Relaxed structures: Si0.875Ge0.125/Si0.28125Ge0.71875 on Si(001)

Each layer is strained to the substrate's lattice, and an alloy is one quasirandom cell.

A superlattice of the two layers (Ge38Si58), relaxed in r2SCAN:
96
Lattice="7.682 0 0 0 7.682 0 0 0 33.4963" pbc="T T T"
Si 3.839 0.007 0.723
Si 3.841 3.831 0.69
Si 0 3.864 0.67
Si 0.002 7.658 0.681
Si 1.915 3.849 2.033
Si 5.768 3.84 2.041
Si 5.772 0 2.054
Si 1.91 7.673 2.055
Si 1.89 1.929 3.381
Si 5.793 1.923 3.402
Si 1.922 5.752 3.415
Si 5.76 5.758 3.415
Si 0.011 1.927 4.777
Ge 3.831 1.926 4.766
Si 0.002 5.754 4.771
Si 3.839 5.755 4.782
Si 0.005 3.844 6.143
Si 0.029 7.678 6.119
Si 3.812 7.663 6.144
Si 3.837 3.859 6.168
Ge 5.768 0.018 7.499
Si 1.914 3.848 7.522
Si 5.769 3.824 7.502
Si 1.914 7.675 7.521
Si 1.897 1.922 8.869
Si 5.786 1.946 8.89
Ge 5.764 5.734 8.92
Si 1.917 5.76 8.897
Si 0.005 1.925 10.263
Ge 3.837 1.929 10.265
Si 0.03 5.759 10.286
Si 3.811 5.754 10.288
Si 0.004 0.001 11.628
Si 0.01 3.842 11.636
Si 3.837 7.663 11.645
Si 3.831 3.862 11.672
Si 1.919 -0.001 12.997
Si 1.908 3.843 13.021
Si 5.774 3.852 13.003
Si 5.763 7.673 12.989
Si 5.783 1.914 14.338
Si 1.899 1.912 14.355
Si 1.914 5.771 14.371
Si 5.768 5.769 14.376
Ge 3.846 1.936 15.731
Si 7.677 1.886 15.717
Si 3.836 5.75 15.728
Si 0.004 5.798 15.735
Si 0.003 0.008 17.129
Ge 0.001 3.835 17.082
Si 3.839 3.869 17.115
Ge 3.838 7.654 17.162
Si 1.887 0.021 18.535
Ge 1.937 3.823 18.532
Ge 5.744 3.851 18.523
Si 5.795 7.676 18.516
Si 1.919 1.897 19.928
Ge 5.762 1.889 19.936
Ge 1.886 5.789 19.95
Ge 5.798 5.797 19.962
Ge 0.031 1.912 21.366
Ge 3.809 1.903 21.365
Si 0.006 5.771 21.388
Ge 3.837 5.777 21.375
Ge 3.837 3.842 22.812
Ge 0.004 3.869 22.791
Ge 0.031 7.655 22.827
Ge 3.809 7.678 22.846
Ge 1.912 3.855 24.266
Ge 5.771 3.852 24.26
Si 1.92 7.667 24.264
Ge 5.761 7.671 24.259
Ge 1.917 1.887 25.667
Ge 5.766 1.916 25.692
Ge 1.92 5.794 25.721
Ge 5.762 5.767 25.747
Ge 0.006 1.878 27.137
Ge 3.834 1.933 27.135
Si 0.01 5.798 27.141
Si 3.83 5.751 27.14
Ge 0.013 3.864 28.512
Si 3.827 3.868 28.515
Si 0.006 7.656 28.566
Ge 3.836 7.654 28.572
Ge 5.737 3.854 29.922
Si 5.789 7.668 29.935
Si 1.894 0.011 29.962
Ge 1.945 3.827 29.962
Si 1.92 1.894 31.346
Ge 5.761 1.895 31.337
Ge 1.898 5.789 31.386
Ge 5.785 5.787 31.377
Ge 0.024 1.918 32.779
Ge 3.816 1.904 32.781
Ge 3.844 5.775 32.82
Si 7.68 5.763 32.805
